Relaxed structures from a DFT study of the etch step HCl(g) → Cl (on 3 W) + H (on 3 W) (HCl breaking its H-Cl bond) on bare WC(0001), ending in W

They can include metastable forms and reference structures, such as a clean host or a free molecule. Learned potentials proposed many of the starting structures, and made any amorphous part.

A slab (C36ClHW48), relaxed in r2SCAN+rVV10 with the first 36 atoms held:
86
Lattice="10.0706 0 0 -5.0353 8.7213 0 0 0 25" pbc="T T F"
W 0 0 6
W 5.035 0 6
W 2.518 1.454 6
W 7.553 1.454 6
W 0 2.907 6
W 5.035 2.907 6
W -2.518 4.361 6
W 2.518 4.361 6
W 0 5.814 6
W 5.035 5.814 6
W -2.518 7.268 6
W 2.518 7.268 6
C 1.679 0 7.416
C 6.714 0 7.416
C -0.839 1.454 7.416
C 4.196 1.454 7.416
C 1.679 2.907 7.416
C 6.714 2.907 7.416
C -0.839 4.361 7.416
C 4.196 4.361 7.416
C -3.357 5.814 7.416
C 1.679 5.814 7.416
C -0.839 7.268 7.416
C 4.196 7.268 7.416
W 0 0 8.833
W 5.035 0 8.833
W 2.518 1.454 8.833
W 7.553 1.454 8.833
W 0 2.907 8.833
W 5.035 2.907 8.833
W -2.518 4.361 8.833
W 2.518 4.361 8.833
W 0 5.814 8.833
W 5.035 5.814 8.833
W -2.518 7.268 8.833
W 2.518 7.268 8.833
C 6.714 0.001 10.254
C -0.839 1.455 10.253
C 4.199 1.454 10.253
C 1.677 2.908 10.253
C 6.717 2.911 10.258
C -0.841 4.363 10.268
C 4.195 4.361 10.254
C -3.354 5.812 10.261
C 1.673 5.814 10.258
C -0.839 7.265 10.261
C 4.195 7.266 10.253
C -3.355 8.719 10.254
W 5.037 0 11.666
W 2.52 1.454 11.657
W 7.556 1.457 11.665
W 0 2.907 11.673
W 5.037 2.91 11.663
W -2.516 4.361 11.685
W 2.513 4.36 11.665
W -0.001 5.813 11.685
W 5.034 5.813 11.666
W -2.516 7.265 11.674
W 2.515 7.268 11.663
W 5.033 8.719 11.657
C 1.669 0.016 13.077
C 6.718 0.006 13.098
C 9.229 1.446 13.097
C 4.203 1.457 13.097
C 1.686 2.905 13.097
C 6.717 2.906 13.111
C 4.189 4.36 13.099
C 1.678 5.811 13.111
C 6.707 5.811 13.125
C -0.833 7.272 13.125
C 4.19 7.264 13.097
C -0.834 4.352 13.156
W 7.54 1.436 14.45
W 2.526 1.454 14.437
W 5.041 2.908 14.449
W 2.54 4.363 14.45
W 2.514 7.264 14.449
W 5.031 8.715 14.438
W 5.045 0.018 14.452
W 0.048 2.825 14.469
W 7.505 4.342 14.51
W 0.04 5.846 14.51
W 5.014 5.815 14.452
W -2.553 7.329 14.465
H -1.767 5.967 15.364
Cl -0.73 4.172 16.339
